Relaxed structures: amorphous C87H8Si5 at 2.998 g/cm³

A learned potential made each cell by melting and quenching, and DFT then relaxed it at 0 K.

A cell of the glass, at a fixed density (C90H8Si5), relaxed in r2SCAN+rVV10:
103
Lattice="8.7979 0 0 0 8.7979 0 0 0 8.7979" pbc="T T T"
C 7.111 3.258 0.027
C 7.898 0.827 0.114
C 6.958 8.464 0.055
C 0.2 5.862 0.324
C 4.727 0.806 0.374
C 2.876 4.993 0.354
C 1.266 6.895 0.402
C 0.401 0.281 0.506
Si 6.409 5.021 0.48
C 3.302 0.228 0.589
C 2.131 3.737 0.641
C 0.647 3.541 0.681
C 7.532 2.036 1.035
C 2.554 1.392 1.229
C 3.014 2.747 1.213
H 5.643 7.227 1.194
C 1.153 1.214 1.339
C 0.331 4.864 1.348
C 6.569 7.796 1.296
C 0.247 2.381 1.565
C 3.186 7.847 1.642
C 5.288 1.034 1.738
C 1.66 7.486 1.76
C 0.688 8.646 1.88
Si 3.776 5.965 1.961
C 6.494 1.615 2.086
H 3.608 3.137 2.053
C 7.261 7.617 2.445
C 0.989 5.121 2.506
Si 5.956 5.143 2.732
C 4.444 0.73 2.884
C 1.423 6.503 2.906
C 3.642 8.403 2.926
C 8.485 8.351 2.916
C 0.537 2.775 2.996
C 1.358 3.963 3.219
Si 7.605 3.445 3.324
C 6.994 6.55 3.326
H 4.385 2.677 3.391
C 6.949 1.686 3.525
C 2.744 6.293 3.597
C 0.381 7.204 3.696
C 8.2 0.755 3.928
C 0.522 1.743 4.006
C 4.487 1.748 3.959
C 3.237 7.611 4.027
C 2.27 3.993 4.233
H 4.341 4.155 4.34
C 8.024 6.372 4.309
C 5.372 4.45 4.448
C 2.704 5.256 4.601
C 5.908 1.904 4.661
H 6.204 8.008 4.657
C 3.285 1.624 4.797
C 0.133 7.5 5.048
C 2.427 2.827 5.118
C 7.696 3.85 5.134
C 6.108 3.353 5.206
H 4.739 6.434 5.204
C 8.127 8.762 5.249
C 1.031 2.22 5.288
C 5.428 5.623 5.346
C 3.06 7.975 5.333
C 7.899 5.367 5.455
C 6.69 8.442 5.532
C 3.032 0.544 5.644
C 5.952 0.931 5.833
C 8.658 2.979 5.782
C 2.934 5.549 5.941
H 4.913 0.643 5.975
H 1.027 4.8 6.068
C 6.64 5.974 6.057
C 0.818 6.932 6.27
C 2.52 6.935 6.297
C 2.955 3.197 6.424
C 0.289 5.504 6.416
C 8.704 0.394 6.579
C 1.022 1.398 6.567
C 5.955 3.647 6.622
C 6.622 7.373 6.658
C 3.206 4.507 6.818
C 5.747 5.044 6.785
C 2.444 0.925 6.988
C 6.374 1.35 7.227
C 8.73 2.482 7.176
C 3.077 2.201 7.339
C 0.209 7.895 7.283
C 5.391 7.784 7.386
C 7.855 1.267 7.463
C 6.093 2.747 7.713
C 3.068 7.166 7.739
C 8.685 5.099 7.805
C 4.51 6.869 7.771
C 7.627 7.416 7.805
C 5.006 5.473 7.995
C 5.71 0.244 8.135
C 2.539 8.594 8.087
C 8.551 3.594 8.222
C 3.886 4.531 8.155
C 1.101 8.155 8.422
C 7.707 6.054 8.456
Si 4.284 2.67 8.563
C 2.382 6.229 8.651

A cell of the glass, at a fixed density (C91H8Si6), relaxed in r2SCAN+rVV10:
105
Lattice="8.8925 0 0 0 8.8925 0 0 0 8.8925" pbc="T T T"
Si 5.917 0.262 0.009
C 3.947 1.761 0.12
C 1.519 3.242 0.17
H 4.395 4.792 0.157
C 1.934 5.79 0.195
C 2.898 0.81 0.288
H 6.461 6.84 0.305
C 0.263 8.881 0.42
C 7.615 1.848 0.636
C 6.655 3.857 0.66
C 8.015 3.316 0.885
H 7.759 5.823 0.945
C 8.11 7.878 0.929
C 8.646 6.443 0.972
C 4.237 2.831 1.191
C 2.204 0.827 1.534
C 5.666 3.163 1.51
C 0.894 0.55 1.637
C 6.768 0.97 1.582
C 1.908 3.652 1.556
C 1.814 5.284 1.551
Si 4.601 7.03 1.703
C 3.288 3.474 1.949
H 1.533 7.702 1.892
C 0.52 5.965 2.149
Si 5.696 4.982 2.206
C 7.577 8.628 2.155
H 2.811 1.155 2.38
C 8.546 3.428 2.352
C 6.249 2.093 2.482
C 1.056 3.057 2.572
C 8.806 0.324 2.83
C 1.274 7.217 2.831
Si 2.775 6.265 2.883
C 8.668 4.944 3.009
C 7.553 2.636 3.223
Si 6.228 7.88 3.202
C 7.183 5.065 3.332
C 3.367 4.01 3.422
C 1.534 2.588 3.729
C 4.781 4.451 3.706
C 0.786 8.317 3.709
C 8.292 1.408 3.811
C 5.268 1.819 3.8
C 3.746 1.58 3.961
C 2.956 2.805 4.208
C 6.958 3.696 4.151
C 2.303 5.056 4.201
C 6.669 6.237 4.152
C 0.679 4.922 4.281
C 5.932 0.551 4.436
C 5.495 3.282 4.399
C 0.682 1.735 4.544
C 5.225 5.653 4.618
H 4.492 6.453 4.649
C 1.515 0.445 4.658
C 7.399 0.623 4.726
C 3.046 0.587 4.773
H 2.927 7.072 5.259
C 0.573 8.321 5.25
C 0.21 3.921 5.4
C 7.524 6.267 5.411
C 7.596 3.881 5.468
C 0.275 5.972 5.465
C 8.032 8.631 5.524
C 5.209 8.851 5.581
C 3.25 3.426 5.694
C 2.541 4.758 5.687
C 3.799 0.091 5.807
C 0.352 2.47 5.831
C 4.906 3.538 5.788
C 5.438 5.046 5.98
C 1.004 7.144 6.091
C 7.699 2.631 6.207
C 6.97 5.086 6.176
C 7.253 7.555 6.222
C 2.539 7.029 6.276
C 0.692 4.843 6.384
C 5.851 7.97 6.387
H 1.49 1.029 6.773
C 3.075 5.678 6.767
C 1.366 2.085 6.916
C 5.285 2.628 6.917
C 2.818 2.778 6.994
C 3.207 8.205 6.989
C 6.73 2.269 7.083
C 4.615 5.644 7.073
C 4.149 2.212 7.6
C 7.474 5.36 7.578
C 7.747 7.099 7.566
C 0.415 7.246 7.553
C 0.017 4.876 7.794
Si 4.76 7.542 7.786
C 7.138 1.399 8.132
C 2.476 3.761 8.077
C 2.596 5.096 8.055
C 2.403 8.772 8.135
C 0.675 2.276 8.241
C 5.088 5.053 8.27
C 1.13 8.322 8.303
C 6.429 4.783 8.514
C 8.575 1.225 8.649
C 0.127 3.637 8.645
C 0.6 6.13 8.578
C 7.066 7.66 8.784

A cell of the glass, at a fixed density (C94H10Si5), relaxed in r2SCAN+rVV10:
109
Lattice="8.9157 0 0 0 8.9157 0 0 0 8.9157" pbc="T T T"
C 7.648 7.955 0.043
C 6.811 6.681 0.09
C 2.561 8.89 0.078
C 5.098 2.521 0.189
C 6.908 0.315 0.276
C 1.043 8.881 0.32
C 3.008 7.47 0.432
C 4.644 1.249 0.506
C 0.499 1.294 0.528
C 5.502 0.114 0.604
Si 4.986 7.252 0.568
C 2.603 2.412 0.777
C 0.204 6.007 0.919
C 3.273 1.035 0.985
C 0.33 3.519 1.067
C 4.695 3.58 1.069
C 7.051 4.384 1.195
C 7.503 5.873 1.202
C 1.229 2.306 1.335
C 2.529 4.821 1.274
C 0.985 4.795 1.441
C 7.767 8.601 1.403
C 0.193 0.188 1.565
C 3.333 3.468 1.613
H 0.485 6.826 1.578
C 5.664 4.299 1.68
C 2.613 7.169 1.885
C 8.058 3.554 1.964
C 5.478 8.254 2.016
H 6.157 1.681 2.296
C 2.685 5.883 2.319
C 3.351 0.54 2.542
H 0.842 4.819 2.511
C 7.045 6.5 2.46
C 6.948 7.997 2.493
C 0.961 0.291 2.847
C 2.331 8.289 2.819
C 1.367 1.82 2.854
C 4.757 0.147 3.023
C 5.54 4.716 3.085
C 5.699 1.364 3.233
C 3.496 2.992 3.187
H 4.519 5.05 3.247
H 8.801 6.21 3.204
C 8.265 3.279 3.275
C 2.773 1.665 3.369
C 6.307 5.88 3.382
C 2.369 5.333 3.665
C 0.599 2.711 3.799
C 4.978 2.493 3.876
C 2.833 4.076 4.024
C 7.159 8.419 3.972
C 5.823 3.675 4.129
C 6.801 0.938 4.223
C 0.019 6.458 4.244
C 0.528 0.063 4.292
H 4.059 6.446 4.268
C 2.367 7.675 4.279
C 7.303 3.377 4.418
C 4.703 8.443 4.435
H 0.039 0.957 4.597
C 1.566 6.292 4.586
C 8.49 7.89 4.583
C 3.734 7.372 4.732
C 6.305 6.3 4.789
C 6.098 7.803 4.83
C 2.736 1.135 4.859
C 7.433 2.008 4.983
C 1.823 8.822 5.056
C 0.873 2.781 5.199
C 7.834 5.743 5.174
C 4.107 0.664 5.4
C 2.905 3.664 5.42
C 7.896 4.287 5.442
C 4.981 1.849 5.473
C 6.347 1.322 5.678
C 2.219 2.275 5.721
Si 4.767 3.685 5.738
H 6.312 8.145 5.846
C 0.176 3.719 6.028
C 1.734 5.908 6.126
C 8.406 7.684 6.086
Si 5.098 5.872 6.265
C 3.8 7.305 6.314
C 2.394 4.61 6.354
C 8.16 6.345 6.468
Si 8.105 1.311 6.593
C 1.716 8.461 6.572
C 4.003 8.817 6.726
C 2.419 7.022 6.862
C 0.219 8.543 6.944
C 2.44 1.841 7.193
C 0.44 5.752 7.178
H 4.902 0.087 7.305
C 2.696 0.373 7.437
C 0.543 4.219 7.446
Si 6.814 5.501 7.604
C 2.092 4.14 7.746
C 2.487 2.756 8.169
C 8.577 1.97 8.363
C 2.275 6.584 8.374
C 0.151 8.008 8.353
C 8.657 3.48 8.542
H 3.816 5.11 8.457
C 0.72 6.563 8.457
C 7.209 1.604 8.645
C 6.395 2.671 8.601
C 7.175 3.938 8.648
C 2.74 5.167 8.687

A cell of the glass, at a fixed density (C91H8Si5), relaxed in r2SCAN+rVV10:
104
Lattice="8.8265 0 0 0 8.8265 0 0 0 8.8265" pbc="T T T"
H 3.965 7.814 0.021
C 6.045 8.135 0.119
H 6.195 1.349 0.22
C 1.194 1.649 0.32
C 8.717 2.506 0.28
C 6.417 3.951 0.25
C 3.643 1.899 0.369
C 4.784 5.836 0.448
Si 7.976 8.519 0.506
C 8.733 3.983 0.556
C 5.057 4.286 0.638
C 7.464 4.622 0.706
C 2.331 3.979 0.791
C 2.041 8.128 0.826
C 5.826 0.618 0.94
C 1.013 4.677 0.861
C 5.883 6.827 0.92
C 1.006 0.266 1.034
C 2.328 2.4 1.031
H 8.141 2.147 1.121
C 0.887 6.066 1.169
C 2.084 6.762 1.188
C 7.174 5.916 1.313
C 3.423 6.03 1.392
C 8.414 6.775 1.395
C 4.613 1.386 1.463
C 6.947 0.484 1.931
C 3.188 4.605 1.938
C 4.653 4.059 2.065
C 5.126 2.623 2.19
H 3.834 6.614 2.202
C 5.87 7.222 2.411
C 2.278 2.033 2.542
C 7.286 1.638 2.677
C 6.368 2.657 2.747
C 6.491 5.93 2.773
C 8.249 7.345 2.823
H 4.921 7.536 2.838
Si 1.057 0.616 2.914
C 6.945 8.176 2.878
C 5.546 4.839 3.137
Si 3.769 1.168 3.187
C 8.53 1.724 3.178
C 1.572 3.143 3.175
C 2.341 4.395 3.301
C 0.227 3.003 3.408
C 6.64 3.818 3.59
C 8.153 4.06 3.585
C 7.7 6.269 3.645
C 0.634 7.77 3.609
C 8.719 5.262 3.725
C 1.345 5.481 3.657
C 1.737 6.803 3.677
C 2.946 7.305 4.161
C 3.417 4.167 4.487
C 4.593 5.223 4.463
C 3.04 8.727 4.649
C 4.062 6.604 4.657
H 6.091 1.062 4.846
Si 4.562 2.585 4.758
C 1.823 0.844 4.875
Si 7.103 7.679 4.938
C 6.18 3.584 4.98
H 7.99 2.391 5.094
C 0.211 7.877 5.086
C 2.097 2.146 5.522
C 2.695 3.498 5.548
C 0.838 0.176 5.647
C 5.635 4.919 5.589
C 7.121 2.644 5.691
C 4.588 7.398 5.693
C 3.951 8.6 5.806
C 6.295 1.395 5.895
C 6.526 6.185 6.058
C 0.269 6.764 6.244
C 1.371 5.777 6.28
C 4.938 1.886 6.459
C 7.873 5.812 6.522
C 6.845 0.187 6.646
C 0.954 4.561 6.682
C 1.782 2.269 6.831
C 8.362 4.527 6.754
C 7.616 3.265 6.938
C 4.908 4.575 6.859
C 2.572 6.214 6.877
C 5.417 6.955 6.851
C 4.319 0.615 6.981
C 2.076 3.659 7.009
C 0.613 0.294 7.103
C 3.576 5.257 7.335
C 5.123 3.084 7.397
C 0.845 7.659 7.381
C 2.332 7.418 7.461
C 5.718 8.324 7.481
C 7.986 0.679 7.572
C 1.653 1.238 7.767
C 4.807 5.857 7.771
C 7.871 2.173 7.91
C 6.543 3.064 7.964
C 3.239 0.814 8.077
C 2.988 4.082 8.17
H 0.395 7.268 8.294
C 4.184 3.224 8.536
C 3.02 8.243 8.548

A cell of the glass, at a fixed density (C92H8Si6), relaxed in r2SCAN+rVV10:
106
Lattice="8.9205 0 0 0 8.9205 0 0 0 8.9205" pbc="T T T"
C 2.157 0.995 0.015
C 7.858 8.729 0.029
C 2.835 4.169 0.164
C 2.618 7.102 0.207
C 1.32 7.479 0.222
Si 6.306 4.635 0.335
C 3.559 0.536 0.382
Si 8.55 6.618 0.427
H 1.993 1.939 0.546
C 8.197 2.67 0.545
C 5.221 2.433 0.566
C 3.697 7.98 0.688
Si 6.158 8.906 0.686
C 7.981 4.049 0.779
C 1.246 8.836 0.81
C 0.376 4.803 0.885
C 5.042 7.382 0.867
C 8.8 0.432 1.094
C 3.4 4.631 1.342
C 8.882 1.889 1.354
C 4.902 4.512 1.695
C 3.395 0.091 1.795
C 5.071 2.968 2.02
C 1.986 8.663 2.087
C 8.033 6.599 2.283
C 5.096 6.923 2.329
H 7.153 3.325 2.368
C 1.006 4.72 2.354
H 1.967 7.585 2.374
C 2.569 4.964 2.477
C 8.292 0.226 2.593
Si 6.669 1.012 2.602
C 0.416 2.272 2.637
H 2.963 2.587 2.569
C 5.378 5.514 2.732
C 6.885 5.635 2.801
C 6.378 2.756 2.86
C 3.964 0.786 3.049
C 3.947 2.308 2.957
C 0.843 3.427 3.131
C 0.05 5.64 3.132
C 8.218 7.82 3.09
C 1.621 0.421 3.272
C 5.339 7.733 3.446
C 5.264 0.263 3.548
C 0.329 1.053 3.467
C 7.708 5.022 3.626
C 3.14 5.007 3.748
C 2.795 0.408 4.076
C 4.697 5.167 4.089
C 0.571 6.426 4.233
C 6.34 3.131 4.322
C 8.878 7.667 4.278
H 3.055 8.282 4.33
C 4.068 2.786 4.404
C 1.066 3.467 4.623
C 6.126 0.634 4.678
C 5.048 3.792 4.68
C 5.772 7.3 4.717
C 7.357 4.193 4.751
C 2.177 4.677 4.867
C 0.139 1.182 4.977
C 1.573 6.039 5.002
C 5.36 6.083 5.246
C 2.592 1.208 5.288
C 6.536 1.902 5.288
C 1.349 2.064 5.367
C 8.566 3.601 5.426
C 0.066 8.603 5.437
C 3.535 2.272 5.514
C 6.257 8.401 5.589
C 8.059 2.034 5.7
C 6.547 4.982 5.852
C 5.298 4.11 6.143
C 2.747 4.462 6.216
C 1.953 6.866 6.152
C 1.275 8.203 6.335
C 7.686 8.307 6.311
C 3.378 7.104 6.408
C 2.457 0.31 6.493
C 4.498 6.198 6.581
H 7.822 7.268 6.583
C 3.696 8.375 6.621
C 5.879 1.918 6.653
C 2.986 3.085 6.708
C 8.787 4.455 6.67
C 4.096 4.819 6.745
C 1.613 2.469 6.901
C 5.156 8.569 6.872
C 7.5 5.18 6.953
C 5.663 3.138 7.117
C 8.148 1.568 7.158
Si 1.423 5.392 7.168
H 0.857 8.148 7.34
C 7.853 0.272 7.529
C 5.35 0.94 7.462
C 1.956 1.206 7.538
C 0.653 3.396 7.679
C 3.766 3.858 7.953
Si 5.562 6.954 7.97
C 8.472 2.521 8.101
C 7.131 5.981 8.118
C 5.163 3.43 8.41
C 1.376 4.326 8.738
H 2.975 6.151 8.795
C 4.869 1.137 8.865
